Relaxed structures from a DFT study of an O vacancy holding one H in amorphous Ga-Zn oxide (Ga:Zn = 1:5)

They can include metastable forms and reference structures, such as a clean host or a free molecule. Learned potentials proposed many of the starting structures, and made any amorphous part.

A periodic cell (Ga12HO77Zn60, charge +1), relaxed in r2SCAN:
150
Lattice="12.244 0 0 0 12.244 0 0 0 12.244" pbc="T T T"
O 2.661 9.81 0.008
Zn 8.822 11.909 0.044
Ga 1.071 3.593 0.245
O 10.223 10.163 0.237
O 5.004 12.219 0.175
Zn 11.084 1.834 0.334
Ga 3.806 8.381 0.252
Zn 7.572 2.186 0.365
Zn 5.686 10.389 0.361
Ga 8.701 9.176 0.521
O 0.947 5.369 0.661
O 12.229 0.301 0.843
O 9.367 2.429 1.09
Zn 5.864 4.33 1.175
Zn 2.807 5.871 1.155
Zn 11.496 6.291 1.263
O 9.71 5.584 1.471
O 5.115 8.922 1.564
Zn 11.118 11.193 1.739
O 3.103 1.375 1.814
O 0.446 2.772 1.762
O 4.083 4.657 1.804
O 0.239 9.793 1.803
O 2.668 7.715 1.88
Zn 2.149 9.822 1.896
Zn 5.173 0.772 2.007
Ga 1.224 1.059 1.963
O 6.302 2.453 2.038
O 9.314 11.994 2.054
O 8.077 9.03 2.307
O 6.474 5.944 2.467
Zn 6.469 7.864 2.529
Ga 9.329 1.504 2.681
Zn 3.442 3.051 2.812
Zn 8.403 5.557 2.835
O 5.971 11.476 2.901
O 12.116 6.88 3.027
Zn 7.906 10.996 2.995
Zn 4.865 9.878 3.29
Zn 11.914 8.829 3.353
Zn 4.897 5.385 3.502
Zn 1.851 7.128 3.517
O 3.06 10.49 3.485
O 1.026 0.415 3.647
Zn 0.056 3.452 3.593
O 10.738 2.074 3.704
O 1.957 3.765 3.907
O 8.041 1.506 4.016
Ga 6.709 2.836 3.961
Zn 8.971 8.531 3.979
O 10.426 9.692 4.114
O 4.946 3.505 4.169
O 7.932 4.241 4.288
Zn 2.7 0.077 4.435
Zn 10.823 6.34 4.352
O 8.871 6.716 4.43
O 5.957 8.612 4.421
O 3.421 6.249 4.54
O 4.394 0.912 4.68
Zn 11.859 0.916 4.826
O 11.147 4.5 4.774
O 1.066 8.465 4.815
Zn 5.953 11.956 4.845
Zn 9.61 3.31 4.858
O 7.837 11.183 4.963
Zn 2.39 9.804 5.171
Ga 2.579 4.753 5.281
Zn 4.754 7.525 5.546
Zn 8.817 0.498 5.732
Zn 7.599 5.644 5.653
Ga 4.619 2.265 5.937
Zn 6.969 9.641 5.928
Zn 10.146 10.279 5.954
O 10.707 12.147 6.018
O 6.445 2.522 6.06
O 0.275 2.154 6.211
O 1.998 11.448 6.23
O 11.307 6.874 6.257
O 3.562 8.806 6.33
Ga 0.254 8.255 6.445
O 9.342 2.401 6.539
O 3.556 3.685 6.511
O 5.83 6.167 6.51
O 5.522 10.902 6.519
Zn 11.667 4.82 6.621
O 8.723 9.029 6.611
O 1.371 5.08 6.66
Zn 1.692 2.923 7.128
Zn 9.664 7.336 7.139
O 11.759 9.821 7.109
Zn 0.22 11.745 7.101
Zn 3.659 11.277 7.204
Ga 7.706 2.438 7.41
O 8.415 5.911 7.441
O 4.294 1.031 7.482
Zn 11.048 2.037 7.518
Zn 4.591 5.092 7.579
O 7.809 0.582 7.656
Zn 5.964 0.084 7.777
Ga 3.045 8.527 8.045
O 1.206 8.015 8.062
O 10.962 3.973 8.204
Zn 6.795 6.8 8.209
Zn 1.718 6.08 8.265
O 3.6 6.817 8.442
O 11.919 0.616 8.678
Zn 8.718 9.202 8.685
Zn 9.118 4.653 8.796
O 2.068 2.614 8.922
O 7.625 3.405 8.923
O 6.874 8.681 8.899
O 3.486 10.1 8.93
O 10.268 7.942 8.983
Zn 11.833 9.083 8.998
Zn 3.705 1.546 9.251
O 9.57 10.747 9.342
Zn 8.111 11.818 9.288
O 4.42 4.433 9.363
Zn 5.404 9.874 9.573
O 6.205 11.699 9.691
O 1.139 5.312 9.91
Zn 0.887 1.472 9.989
Zn 11.652 4.333 9.994
O 6.353 6.124 9.994
Zn 11.156 11.596 9.994
Zn 2.699 4.016 10.109
Zn 6.157 3.86 10.182
Zn 4.439 6.303 10.19
O 0.299 10.229 10.383
O 2.483 0.438 10.542
O 9.911 5.161 10.548
H 9.668 1.338 10.594
O 5.079 2.042 10.555
Zn 2.269 10.774 10.624
Zn 10.142 7.122 10.736
Zn 6.863 7.798 10.836
O 10.094 0.659 11.135
Ga 6.226 0.715 11.171
O 12.147 2.835 11.194
O 5.213 8.829 11.218
Zn 1.199 6.642 11.325
O 3.204 6.81 11.599
O 11.774 7.471 11.828
O 8.527 7.66 11.759
O 2.721 3.224 11.858
Zn 3.492 1.395 11.991
O 7.112 4.048 11.995
Zn 12.03 9.392 12.129
Zn 8.827 4.952 12.154
O 7.541 10.497 12.162

A periodic cell (Ga12HO77Zn60, charge +1), relaxed in HSE06:
150
Lattice="12.244 0 0 0 12.244 0 0 0 12.244" pbc="T T T"
O 2.668 9.806 0.003
Zn 8.863 11.871 0.061
Ga 1.066 3.595 0.243
Ga 3.81 8.383 0.243
O 5.009 12.221 0.178
Zn 11.088 1.836 0.335
O 10.217 10.145 0.266
Zn 7.581 2.216 0.358
Zn 5.689 10.388 0.354
Ga 8.692 9.164 0.531
O 0.948 5.367 0.658
O 12.232 0.309 0.858
O 9.369 2.407 1.099
Zn 2.815 5.871 1.136
Zn 5.87 4.33 1.191
Zn 11.492 6.289 1.262
O 9.7 5.587 1.467
O 5.108 8.923 1.558
Zn 11.133 11.194 1.746
O 3.099 1.379 1.811
O 0.447 2.779 1.758
O 4.079 4.655 1.803
O 0.247 9.79 1.801
O 2.677 7.706 1.882
Zn 2.156 9.808 1.888
Zn 5.186 0.774 2
Ga 1.224 1.072 1.969
O 6.308 2.46 2.043
O 9.324 11.986 2.073
O 8.068 9.02 2.311
O 6.47 5.945 2.475
Zn 6.451 7.865 2.535
Ga 9.326 1.495 2.685
Zn 3.439 3.054 2.814
Zn 8.399 5.556 2.84
O 5.969 11.479 2.908
O 12.114 6.87 3.029
Zn 7.9 10.994 2.994
Zn 11.93 8.821 3.344
Zn 4.863 9.882 3.281
Zn 4.887 5.372 3.498
Zn 1.853 7.123 3.515
O 3.057 10.483 3.484
O 1.027 0.433 3.646
Zn 0.054 3.459 3.587
O 10.732 2.076 3.702
O 1.955 3.764 3.915
O 8.039 1.51 4.015
Ga 6.711 2.839 3.963
Zn 8.966 8.521 3.971
O 10.437 9.652 4.12
O 4.952 3.5 4.17
O 7.932 4.238 4.297
Zn 2.696 0.066 4.432
Zn 10.831 6.329 4.364
O 8.881 6.709 4.427
O 5.951 8.613 4.422
O 3.418 6.238 4.546
O 4.387 0.915 4.685
Zn 11.856 0.93 4.825
O 11.148 4.49 4.782
O 1.07 8.456 4.816
Zn 5.96 11.969 4.844
Zn 9.608 3.303 4.86
O 7.845 11.184 4.96
Zn 2.388 9.798 5.168
Ga 2.585 4.743 5.283
Zn 4.75 7.523 5.549
Zn 8.823 0.499 5.736
Zn 7.606 5.653 5.656
Ga 4.621 2.255 5.939
Zn 6.97 9.653 5.923
Zn 10.156 10.271 5.939
O 10.71 12.138 6.006
O 6.442 2.509 6.061
O 0.288 2.128 6.233
O 2 11.44 6.224
O 11.315 6.872 6.264
O 3.565 8.81 6.33
Ga 0.251 8.256 6.437
O 9.34 2.397 6.543
O 3.565 3.678 6.505
O 5.832 6.17 6.514
O 5.524 10.912 6.511
Zn 11.676 4.82 6.623
O 8.723 9.032 6.61
O 1.383 5.062 6.666
Zn 1.701 2.926 7.133
Zn 9.671 7.345 7.142
O 11.765 9.818 7.103
Zn 0.219 11.752 7.093
Zn 3.661 11.275 7.197
Ga 7.705 2.437 7.404
O 8.424 5.92 7.439
O 4.294 1.026 7.484
Zn 11.051 2.038 7.521
Zn 4.591 5.088 7.579
O 7.804 0.591 7.66
Zn 5.964 0.081 7.779
O 1.208 8.016 8.047
Ga 3.041 8.527 8.035
O 10.963 3.969 8.203
Zn 6.803 6.807 8.206
Zn 1.718 6.085 8.262
O 3.593 6.822 8.432
O 11.921 0.611 8.683
Zn 8.722 9.222 8.672
Zn 9.119 4.651 8.789
O 2.074 2.611 8.925
O 7.619 3.41 8.906
O 6.878 8.688 8.895
O 3.484 10.09 8.921
O 10.269 7.96 8.981
Zn 11.846 9.079 8.986
Zn 3.7 1.533 9.253
Zn 8.1 11.865 9.309
O 4.417 4.445 9.369
O 9.532 10.761 9.38
Zn 5.403 9.872 9.568
O 6.189 11.701 9.691
O 1.137 5.314 9.904
Zn 0.89 1.477 9.986
Zn 11.646 4.336 9.994
O 6.351 6.136 9.985
Zn 11.139 11.596 9.976
Zn 2.698 4.011 10.111
Zn 6.155 3.858 10.177
Zn 4.44 6.315 10.174
O 0.285 10.227 10.382
O 2.478 0.434 10.546
O 9.909 5.178 10.536
H 9.64 1.333 10.633
O 5.07 2.04 10.557
Zn 2.256 10.771 10.626
Zn 10.145 7.137 10.728
Zn 6.867 7.807 10.819
O 10.095 0.659 11.146
Ga 6.215 0.716 11.168
O 12.146 2.842 11.196
O 5.217 8.835 11.218
Zn 1.199 6.63 11.327
O 3.21 6.817 11.595
O 11.775 7.469 11.825
O 8.524 7.659 11.761
O 2.709 3.225 11.859
Zn 3.486 1.395 11.991
O 7.106 4.072 11.993
Zn 8.807 5.008 12.134
Zn 12.02 9.387 12.13
O 7.547 10.492 12.179

A periodic cell (Ga12HO77Zn60, charge +1), relaxed in r2SCAN:
150
Lattice="12.244 0 0 0 12.244 0 0 0 12.244" pbc="T T T"
O 2.931 9.919 0.034
O 5.008 0.131 0.186
Ga 1.124 3.527 0.18
O 10.116 10.233 0.249
Zn 8.934 11.98 0.179
Zn 7.504 2.132 0.348
Ga 3.861 8.326 0.257
O 0.953 5.308 0.555
Ga 8.569 9.317 0.578
O 0.099 0.411 0.712
O 9.486 2.55 0.893
Zn 5.641 10.617 0.948
H 7.674 0.558 1.025
Zn 5.872 4.413 1.132
Zn 2.747 5.89 1.113
Zn 11.534 6.189 1.206
O 9.75 5.528 1.451
O 5.179 8.882 1.597
O 0.297 9.813 1.585
Zn 11.299 11.291 1.634
O 0.623 2.872 1.812
O 4.063 4.705 1.761
O 3.105 1.352 1.877
O 2.684 7.741 1.871
Zn 2.216 9.829 1.853
Ga 1.203 1.13 1.995
O 6.237 2.578 2.022
Zn 5.13 0.94 2.109
O 9.651 12.068 2.259
O 6.465 6.028 2.409
O 8.111 9.272 2.405
Ga 9.514 1.671 2.53
Zn 6.611 7.94 2.648
Zn 3.436 3.116 2.8
Zn 8.392 5.662 2.751
O 5.909 11.481 2.801
O 12.148 6.793 2.967
Zn 11.993 8.741 3.013
Zn 7.947 11.309 2.968
Zn 4.838 9.795 3.411
Zn 4.904 5.447 3.453
Zn 1.884 7.106 3.522
O 3.073 10.467 3.499
O 0.967 0.28 3.584
Zn 0.109 3.635 3.554
O 10.844 2.236 3.666
O 8.144 1.632 3.784
Ga 6.741 2.928 3.908
O 2.005 3.765 3.989
O 4.954 3.592 4.166
O 7.954 4.344 4.25
Zn 10.723 6.453 4.282
O 8.794 6.9 4.288
Zn 8.974 8.841 4.32
Zn 2.667 0.058 4.435
O 10.798 9.344 4.365
O 5.951 8.614 4.503
O 4.355 0.962 4.609
O 3.454 6.288 4.56
Zn 11.793 0.88 4.721
O 1.094 8.488 4.688
Zn 9.647 3.446 4.79
O 11.177 4.637 4.767
O 7.724 11.348 4.911
Zn 5.87 12.024 4.858
Zn 2.374 9.753 5.198
Ga 2.69 4.768 5.32
Zn 8.831 0.641 5.476
Zn 7.665 5.793 5.591
Zn 4.752 7.502 5.661
Ga 11.871 8.751 5.784
Ga 4.655 2.272 5.925
O 6.511 2.376 5.855
Zn 6.97 9.723 5.951
O 10.606 12.239 5.982
O 11.212 7.068 6.222
O 2.161 11.437 6.243
O 0.427 1.772 6.272
O 9.351 2.464 6.423
O 8.765 9.169 6.423
O 5.883 6.148 6.529
O 3.534 8.789 6.45
O 5.555 10.912 6.516
O 3.637 3.703 6.558
O 1.366 4.967 6.642
Zn 11.643 5.116 6.598
Zn 9.943 10.73 6.962
Zn 0.424 11.97 7.049
Zn 1.647 2.96 7.07
O 11.855 9.969 7.159
Zn 3.762 10.876 7.215
Ga 7.698 2.475 7.278
Zn 9.641 7.575 7.268
Zn 11.043 2.027 7.398
O 8.524 6.03 7.367
O 4.527 1.11 7.479
Zn 4.696 5.014 7.696
O 7.858 0.705 7.775
Zn 6.112 12.232 7.884
O 11.034 4.005 8.084
Ga 2.865 8.325 8.11
Zn 6.876 6.822 8.158
Zn 1.675 5.937 8.27
O 3.618 6.636 8.393
O 1.167 7.798 8.511
O 11.891 0.613 8.663
O 7.622 3.61 8.661
Zn 9.215 4.7 8.662
O 2.086 2.495 8.84
Zn 3.412 1.059 8.941
O 6.886 8.659 8.91
Zn 11.935 8.953 8.902
O 9.508 11.01 8.897
O 3.344 9.9 8.972
O 10.142 8.122 9.117
Zn 8.589 9.401 9.084
Zn 8.672 0.546 9.527
O 4.599 4.292 9.509
Zn 5.251 9.588 9.622
O 5.592 11.465 9.583
Zn 11.683 4.289 9.916
O 1.231 5.096 9.924
O 6.428 6.101 9.908
Zn 11.137 11.524 9.945
Zn 0.847 1.45 9.951
Zn 2.836 3.829 10.054
Zn 6.48 4.115 10.148
Zn 4.46 6.358 10.211
O 0.254 10.185 10.37
O 2.482 0.316 10.456
O 9.934 5.092 10.518
Zn 2.232 10.599 10.59
O 7.291 1.311 10.754
Zn 10.066 7.052 10.783
Zn 6.914 7.664 10.898
O 10.004 0.494 10.991
O 12.187 2.81 11.127
O 5.127 8.342 11.091
Ga 6.286 12.111 11.109
Zn 1.169 6.592 11.177
O 3.109 6.782 11.588
O 2.754 2.986 11.796
O 11.746 7.405 11.785
O 8.532 7.822 11.804
O 7.159 4.023 12
Zn 11.861 9.327 12.014
O 7.3 10.631 12.035
Zn 3.317 1.133 12.069
Zn 11.006 1.679 12.185
Zn 9.102 4.489 12.229

A periodic cell (Ga12HO77Zn60, charge +1), relaxed in HSE06:
150
Lattice="12.244 0 0 0 12.244 0 0 0 12.244" pbc="T T T"
O 2.913 9.908 0.028
O 5.009 0.126 0.188
Ga 1.121 3.523 0.181
Zn 8.936 11.98 0.177
Ga 3.856 8.333 0.253
O 10.117 10.227 0.257
Zn 7.506 2.136 0.35
O 0.955 5.3 0.557
Ga 8.573 9.317 0.579
O 0.105 0.423 0.723
O 9.484 2.536 0.892
Zn 5.667 10.619 0.963
H 7.657 0.542 1.051
Zn 5.877 4.407 1.144
Zn 2.755 5.89 1.103
Zn 11.53 6.186 1.208
O 9.742 5.523 1.446
O 5.168 8.889 1.594
O 0.292 9.811 1.593
Zn 11.303 11.298 1.622
O 0.631 2.877 1.814
O 4.06 4.699 1.758
Zn 2.211 9.82 1.848
O 3.104 1.355 1.876
O 2.691 7.733 1.875
Ga 1.206 1.141 2.004
O 6.239 2.58 2.033
Zn 5.136 0.939 2.098
O 9.65 12.067 2.255
O 6.462 6.031 2.411
O 8.105 9.267 2.397
Ga 9.51 1.664 2.525
Zn 6.593 7.944 2.647
Zn 3.433 3.118 2.808
Zn 8.388 5.661 2.755
O 5.903 11.482 2.81
O 12.145 6.793 2.966
Zn 11.992 8.737 3.018
Zn 7.947 11.306 2.967
Zn 4.896 5.438 3.445
Zn 4.831 9.8 3.404
Zn 1.885 7.112 3.525
O 3.064 10.461 3.502
O 0.973 0.297 3.588
Zn 0.107 3.635 3.556
O 10.838 2.233 3.656
O 8.149 1.645 3.785
Ga 6.741 2.933 3.913
O 2.003 3.767 3.996
O 4.959 3.593 4.168
O 7.951 4.344 4.256
Zn 10.73 6.447 4.29
O 8.8 6.892 4.286
Zn 8.978 8.826 4.32
Zn 2.668 0.051 4.441
O 10.798 9.327 4.368
O 5.945 8.619 4.5
O 4.351 0.969 4.621
O 3.451 6.28 4.563
Zn 11.794 0.893 4.72
O 1.089 8.484 4.693
Zn 9.64 3.434 4.786
O 11.169 4.628 4.767
O 7.73 11.357 4.906
Zn 5.879 12.043 4.863
Zn 2.364 9.752 5.197
Ga 2.694 4.763 5.322
Zn 8.842 0.645 5.467
Zn 7.667 5.795 5.596
Zn 4.75 7.502 5.656
Ga 11.868 8.741 5.783
Ga 4.661 2.27 5.932
O 6.513 2.374 5.856
Zn 6.968 9.739 5.939
O 10.612 12.232 5.977
O 11.214 7.063 6.224
O 2.161 11.43 6.245
O 0.43 1.772 6.276
O 9.349 2.457 6.426
O 3.537 8.796 6.444
O 8.758 9.166 6.415
O 5.881 6.158 6.536
O 5.561 10.928 6.516
O 3.644 3.704 6.552
O 1.375 4.962 6.645
Zn 11.652 5.106 6.59
Zn 9.942 10.723 6.957
Zn 0.415 11.967 7.044
Zn 1.648 2.963 7.073
O 11.848 9.961 7.149
Zn 3.767 10.861 7.201
Ga 7.699 2.468 7.277
Zn 9.642 7.574 7.261
Zn 11.047 2.025 7.395
O 8.524 6.034 7.37
O 4.534 1.123 7.489
Zn 4.689 5.018 7.698
O 7.851 0.711 7.787
Zn 6.107 12.236 7.898
O 11.035 4.002 8.081
Ga 2.87 8.331 8.099
Zn 6.88 6.829 8.16
Zn 1.677 5.952 8.268
O 3.616 6.647 8.39
O 1.171 7.811 8.462
O 11.9 0.612 8.667
O 7.62 3.607 8.654
Zn 9.215 4.695 8.656
O 2.09 2.503 8.841
Zn 3.416 1.08 8.946
O 6.897 8.662 8.921
Zn 11.942 8.951 8.893
O 9.504 11.008 8.891
O 3.353 9.894 8.964
O 10.15 8.117 9.111
Zn 8.608 9.391 9.102
Zn 8.672 0.538 9.534
O 4.588 4.306 9.515
Zn 5.257 9.59 9.624
O 5.6 11.464 9.597
Zn 0.856 1.456 9.948
Zn 11.679 4.288 9.913
O 1.223 5.107 9.916
O 6.422 6.105 9.905
Zn 11.133 11.522 9.931
Zn 2.827 3.837 10.061
Zn 6.476 4.125 10.139
Zn 4.458 6.369 10.204
O 0.248 10.178 10.367
O 2.487 0.316 10.454
O 9.932 5.095 10.513
Zn 2.228 10.601 10.582
O 7.303 1.289 10.773
Zn 10.068 7.053 10.784
Zn 6.908 7.666 10.891
O 10.012 0.487 10.994
O 12.188 2.813 11.127
O 5.124 8.347 11.097
Ga 6.287 12.105 11.121
Zn 1.169 6.578 11.193
O 3.111 6.789 11.588
O 2.743 2.981 11.793
O 11.746 7.403 11.787
O 8.531 7.84 11.789
O 7.151 4.025 11.996
Zn 11.862 9.324 12.018
O 7.306 10.629 12.04
Zn 3.311 1.127 12.073
Zn 11.008 1.679 12.179
Zn 9.092 4.493 12.223

A periodic cell (Ga12HO77Zn60, charge +1), relaxed in r2SCAN:
150
Lattice="12.244 0 0 0 12.244 0 0 0 12.244" pbc="T T T"
O 2.647 9.759 0.009
Zn 8.923 11.709 0.039
O 4.987 12.185 0.122
Ga 1.003 3.553 0.224
Zn 7.576 2.192 0.284
Ga 3.822 8.339 0.281
O 10.217 10.008 0.258
Zn 5.665 10.369 0.402
O 7.572 10.424 0.389
O 0.931 5.343 0.629
O 12.194 0.357 0.708
Ga 8.741 9.012 0.747
O 9.352 2.269 1.024
Zn 5.854 4.42 1.143
Zn 2.786 5.826 1.147
Zn 11.518 6.28 1.283
O 9.715 5.605 1.481
O 5.158 8.836 1.599
Zn 11.178 11.226 1.621
O 3.098 1.36 1.795
O 0.53 2.8 1.805
O 4.085 4.647 1.843
O 0.232 9.805 1.817
Ga 1.174 1.068 1.9
O 6.25 2.448 1.88
O 2.66 7.685 1.878
Zn 2.157 9.795 1.899
Zn 5.112 0.718 1.958
O 9.413 11.903 2.146
O 6.48 5.929 2.491
O 8.272 8.894 2.585
Ga 9.362 1.439 2.659
Zn 6.535 7.859 2.677
Zn 3.41 3.041 2.804
Zn 8.439 5.644 2.868
Zn 7.85 10.918 2.875
O 5.927 11.436 2.858
O 12.112 6.873 3.047
Zn 4.831 9.818 3.288
Zn 11.95 8.858 3.355
Zn 4.909 5.362 3.546
Zn 1.865 7.1 3.527
O 3.062 10.508 3.458
O 1.003 0.375 3.573
Ga 6.743 2.878 3.645
Zn 0.063 3.501 3.557
O 10.708 2.102 3.703
O 1.973 3.761 3.924
O 7.956 1.494 3.966
O 5.058 3.44 4.193
O 7.93 4.213 4.232
Zn 2.713 0.103 4.383
Zn 10.824 6.376 4.406
O 8.861 6.691 4.515
O 5.889 8.582 4.47
Zn 9.036 8.634 4.45
O 3.447 6.22 4.582
Zn 11.808 0.846 4.746
O 4.468 0.899 4.693
Zn 9.625 3.372 4.818
O 11.203 4.508 4.799
O 1.177 8.438 4.798
O 10.823 9.205 4.837
Zn 5.97 11.895 4.8
O 7.835 11.112 4.878
Zn 2.423 9.811 5.173
Ga 2.576 4.742 5.312
Zn 8.726 0.498 5.641
Zn 7.579 5.618 5.653
Zn 4.693 7.5 5.661
Zn 6.906 9.617 5.919
O 10.564 0.008 5.974
Ga 4.691 2.231 5.959
Ga 12.229 8.489 6.215
O 2.115 11.504 6.162
O 0.358 1.823 6.286
O 11.275 6.881 6.35
O 3.639 8.927 6.38
O 9.299 2.564 6.535
O 3.505 3.571 6.451
O 5.84 6.149 6.529
O 8.651 8.977 6.569
Zn 10.08 10.473 6.562
O 5.614 10.934 6.55
O 6.177 3.135 6.729
Zn 11.665 4.92 6.661
O 1.369 4.99 6.693
Zn 1.666 2.894 7.099
Zn 0.414 11.975 7.075
Zn 9.618 7.337 7.217
O 11.918 10.052 7.2
Zn 3.743 11.267 7.173
Ga 7.719 2.534 7.438
O 4.395 0.983 7.503
Zn 11.003 2 7.462
Zn 4.926 4.65 7.456
O 8.371 5.872 7.497
O 7.811 0.712 7.642
Zn 6.049 0.012 7.912
O 1.134 8.058 7.909
Ga 2.942 8.621 8.04
O 11.002 3.95 8.196
Zn 1.728 6.168 8.184
Zn 6.716 6.793 8.231
O 3.541 6.956 8.469
O 11.907 0.645 8.69
O 9.612 10.854 8.688
Zn 9.276 4.792 8.789
Zn 8.614 9.273 8.75
O 2.065 2.593 8.902
Zn 11.939 9.052 8.937
O 10.223 8.054 9.02
O 6.853 8.643 8.975
O 3.492 10.163 8.957
Zn 3.692 1.528 9.215
O 7.826 3.341 9.172
O 4.415 4.446 9.296
Zn 8.442 12.191 9.393
Zn 5.405 9.905 9.6
H 8.207 2.727 9.821
O 1.152 5.346 9.849
O 6.441 11.654 9.764
Zn 11.103 11.529 9.852
Zn 0.885 1.454 9.975
Zn 2.677 4.03 10.044
Zn 11.701 4.345 9.981
O 6.327 6.102 10.034
Zn 4.384 6.337 10.079
Zn 6.016 3.945 10.326
O 0.278 10.227 10.384
O 2.484 0.437 10.541
O 5.067 2.052 10.53
O 9.962 5.233 10.556
Zn 2.271 10.773 10.636
Zn 10.186 7.203 10.751
O 9.776 0.416 10.865
Zn 6.833 7.773 10.899
Ga 6.226 0.722 11.164
O 12.092 2.807 11.16
Zn 1.23 6.621 11.307
O 5.232 8.869 11.259
O 3.238 6.774 11.613
O 2.669 3.24 11.812
O 11.811 7.459 11.839
O 8.501 7.578 11.849
Zn 3.475 1.428 11.961
O 7.127 4.12 11.996
Zn 8.769 5.184 12.127
Zn 12.075 9.368 12.108
Zn 10.848 1.631 12.15

A periodic cell (Ga12HO77Zn60, charge +1), relaxed in HSE06:
150
Lattice="12.244 0 0 0 12.244 0 0 0 12.244" pbc="T T T"
O 2.659 9.763 0.011
Zn 8.922 11.727 0.057
O 4.988 12.186 0.126
Ga 1.001 3.556 0.22
Zn 7.573 2.203 0.286
Ga 3.823 8.343 0.276
O 10.213 10.023 0.273
Zn 5.666 10.365 0.395
O 7.569 10.441 0.394
O 0.934 5.341 0.624
O 12.197 0.374 0.719
Ga 8.734 9.035 0.747
O 9.352 2.266 1.024
Zn 2.796 5.828 1.128
Zn 5.868 4.42 1.164
Zn 11.518 6.279 1.281
O 9.714 5.593 1.479
O 5.154 8.835 1.595
Zn 11.184 11.238 1.62
O 3.095 1.365 1.794
O 0.539 2.813 1.804
O 4.085 4.648 1.839
O 0.228 9.808 1.819
Ga 1.175 1.084 1.906
O 6.258 2.454 1.893
O 2.667 7.679 1.878
Zn 2.152 9.787 1.894
Zn 5.122 0.72 1.952
O 9.413 11.914 2.153
O 6.479 5.933 2.499
O 8.268 8.901 2.581
Ga 9.362 1.446 2.659
Zn 6.529 7.866 2.678
Zn 3.405 3.048 2.801
Zn 8.437 5.644 2.869
Zn 7.85 10.926 2.884
O 5.924 11.441 2.869
O 12.114 6.868 3.046
Zn 4.83 9.82 3.276
Zn 11.96 8.846 3.352
Zn 4.902 5.349 3.542
Zn 1.871 7.102 3.528
O 3.058 10.499 3.46
O 1.003 0.389 3.571
Zn 0.063 3.513 3.553
O 10.706 2.108 3.697
Ga 6.746 2.884 3.656
O 1.973 3.765 3.93
O 7.965 1.508 3.968
O 5.064 3.438 4.195
O 7.931 4.215 4.238
Zn 2.707 0.088 4.385
Zn 10.832 6.378 4.415
Zn 9.037 8.63 4.446
O 8.868 6.692 4.508
O 5.886 8.585 4.471
O 3.447 6.211 4.586
O 4.461 0.902 4.707
Zn 11.809 0.866 4.745
Zn 9.624 3.366 4.823
O 11.197 4.508 4.799
O 1.177 8.435 4.799
O 10.826 9.185 4.83
Zn 5.966 11.9 4.805
O 7.835 11.123 4.884
Zn 2.426 9.804 5.175
Ga 2.583 4.735 5.314
Zn 8.741 0.502 5.643
Zn 7.588 5.629 5.657
Zn 4.694 7.495 5.661
Zn 6.902 9.628 5.915
Ga 4.685 2.22 5.971
O 10.575 12.238 5.963
Ga 12.227 8.486 6.207
O 2.109 11.495 6.163
O 0.359 1.823 6.293
O 3.508 3.565 6.447
O 11.284 6.88 6.355
O 3.64 8.922 6.38
O 9.296 2.556 6.54
O 5.844 6.148 6.536
O 8.648 8.974 6.561
Zn 10.081 10.463 6.556
O 5.609 10.939 6.55
O 6.174 3.115 6.731
Zn 11.677 4.918 6.653
O 1.379 4.983 6.694
Zn 1.67 2.895 7.103
Zn 0.397 11.967 7.071
Zn 9.626 7.339 7.215
O 11.911 10.038 7.195
Zn 3.738 11.269 7.173
Ga 7.717 2.526 7.436
O 4.392 0.975 7.512
Zn 11.011 2.002 7.468
Zn 4.93 4.638 7.453
O 8.383 5.875 7.498
O 7.808 0.714 7.645
Zn 6.052 0.01 7.911
O 1.137 8.064 7.902
Ga 2.94 8.622 8.033
O 11.005 3.951 8.191
Zn 1.728 6.176 8.18
Zn 6.728 6.792 8.234
O 3.535 6.963 8.466
O 11.91 0.643 8.695
Zn 8.623 9.266 8.745
O 9.603 10.857 8.686
Zn 9.277 4.778 8.785
O 2.07 2.589 8.902
Zn 11.939 9.046 8.93
O 10.221 8.05 9.021
O 6.858 8.643 8.973
O 3.491 10.155 8.951
Zn 3.687 1.517 9.222
O 7.828 3.334 9.164
O 4.416 4.453 9.298
Zn 8.435 12.189 9.397
Zn 5.405 9.895 9.598
H 8.192 2.717 9.813
O 1.153 5.349 9.843
Zn 11.09 11.53 9.845
O 6.433 11.653 9.763
Zn 0.891 1.459 9.974
Zn 2.677 4.027 10.043
Zn 11.702 4.347 9.975
O 6.323 6.106 10.033
Zn 4.384 6.346 10.067
Zn 6.012 3.942 10.327
O 0.265 10.22 10.384
O 2.479 0.431 10.545
O 5.061 2.048 10.532
O 9.963 5.233 10.549
Zn 2.258 10.768 10.636
Zn 10.173 7.204 10.757
O 9.771 0.418 10.867
Zn 6.837 7.771 10.893
Ga 6.214 0.716 11.16
O 12.092 2.815 11.16
Zn 1.227 6.612 11.307
O 5.235 8.869 11.261
O 3.241 6.782 11.61
O 2.659 3.237 11.809
O 11.807 7.458 11.836
O 8.503 7.613 11.848
Zn 3.469 1.424 11.962
O 7.123 4.124 11.995
Zn 10.848 1.634 12.144
Zn 8.792 5.141 12.126
Zn 12.053 9.365 12.11
